Relaxed crystal structures

SrCaI2Br2 (C2/m), relaxed in r2SCAN+rVV10:
{"group": "C2/m", "cell": {"a": 15.292, "b": 4.503, "c": 7.777, "beta": 118.59}, "sites": [["Sr", "2a", 0, 0, 0], ["Ca", "2d", 0, 0.5, 0.5], ["I", "4i", 0.1363, 0, 0.7787], ["Br", "4i", 0.3878, 0, 0.713]]}

SrCaI2F2 (P4mm), relaxed in r2SCAN+rVV10:
{"group": "P4mm", "cell": {"a": 4.106, "c": 8.98}, "sites": [["Sr", "1a", 0, 0, 0.158], ["Ca", "1b", 0.5, 0.5, 0.8695], ["F", "2c", 0.5, 0, 0.0037], ["I", "1b", 0.5, 0.5, 0.3429], ["I", "1a", 0, 0, 0.6902]]}

BaSrI2F2 (P4mm), relaxed in rev-vdW-DF2:
{"group": "P4mm", "cell": {"a": 4.458, "c": 8.24}, "sites": [["Sr", "1a", 0, 0, 0.145], ["Ba", "1b", 0.5, 0.5, 0.8168], ["F", "2c", 0.5, 0, -0.0065], ["I", "1b", 0.5, 0.5, 0.3259], ["I", "1a", 0, 0, 0.6325]]}

SrAc2S2F4 (I4/mmm), relaxed in r2SCAN+rVV10:
{"group": "I4/mmm", "cell": {"a": 4.166, "c": 19.908}, "sites": [["Sr", "2a", 0, 0, 0], ["Ac", "4e", 0, 0, 0.3466], ["S", "4e", 0, 0, 0.1946], ["F", "8g", 0, 0.5, 0.0698]]}

SrAtF (P4/nmm), relaxed in r2SCAN+rVV10:
{"group": "P4/nmm", "origin": 2, "cell": {"a": 4.281, "c": 9.205}, "sites": [["Sr", "2c", 0.25, 0.25, 0.1412], ["F", "2a", 0.75, 0.25, 0], ["At", "2c", 0.25, 0.25, 0.67]]}

Sr2AtIF2 (P4mm), relaxed in r2SCAN+rVV10:
{"group": "P4mm", "cell": {"a": 4.262, "c": 9.008}, "sites": [["Sr", "1a", 0, 0, 0.1455], ["Sr", "1b", 0.5, 0.5, 0.8544], ["F", "2c", 0.5, 0, 0.0007], ["At", "1b", 0.5, 0.5, 0.3396], ["I", "1a", 0, 0, 0.6784]]}

SrI2 (Pnma), relaxed in rev-vdW-DF2:
{"group": "Pnma", "cell": {"a": 12.332, "b": 4.873, "c": 8.411}, "sites": [["Sr", "4c", 0.3285, 0.25, 0.8699], ["I", "4c", 0.6068, 0.25, 0.8723], ["I", "4c", 0.6186, 0.25, 0.3822]]}

SrMoO4 (I41/a), relaxed in rev-vdW-DF2:
{"group": "I4_1/a", "origin": 2, "cell": {"a": 5.412, "c": 12.014}, "sites": [["Sr", "4b", 0, 0.25, 0.625], ["Mo", "4a", 0, 0.25, 0.125], ["O", "16f", 0.2378, 0.1115, 0.0432]]}

SrZnCl4 (I41/a), relaxed in rev-vdW-DF2:
{"group": "I4_1/a", "origin": 2, "cell": {"a": 6.489, "c": 14.349}, "sites": [["Sr", "4b", 0, 0.25, 0.625], ["Zn", "4a", 0, 0.25, 0.125], ["Cl", "16f", 0.2592, 0.0923, 0.0427]]}

SrHgCl4 (I41/a), relaxed in r2SCAN+rVV10:
{"group": "I4_1/a", "origin": 2, "cell": {"a": 6.755, "c": 14.253}, "sites": [["Sr", "4b", 0, 0.25, 0.625], ["Hg", "4a", 0, 0.25, 0.125], ["Cl", "16f", 0.2674, 0.0694, 0.0354]]}

Sr2AtBrF2 (P4mm), relaxed in r2SCAN+rVV10:
{"group": "P4mm", "cell": {"a": 4.23, "c": 8.322}, "sites": [["Sr", "1a", 0, 0, 0.158], ["Sr", "1b", 0.5, 0.5, 0.8383], ["F", "2c", 0.5, 0, 0.0057], ["At", "1b", 0.5, 0.5, 0.3738], ["Br", "1a", 0, 0, 0.6992]]}

SrZnBr4 (I41/a), relaxed in r2SCAN+rVV10:
{"group": "I4_1/a", "origin": 2, "cell": {"a": 6.834, "c": 15.162}, "sites": [["Sr", "4b", 0, 0.25, 0.625], ["Zn", "4a", 0, 0.25, 0.125], ["Br", "16f", 0.2581, 0.0903, 0.0427]]}
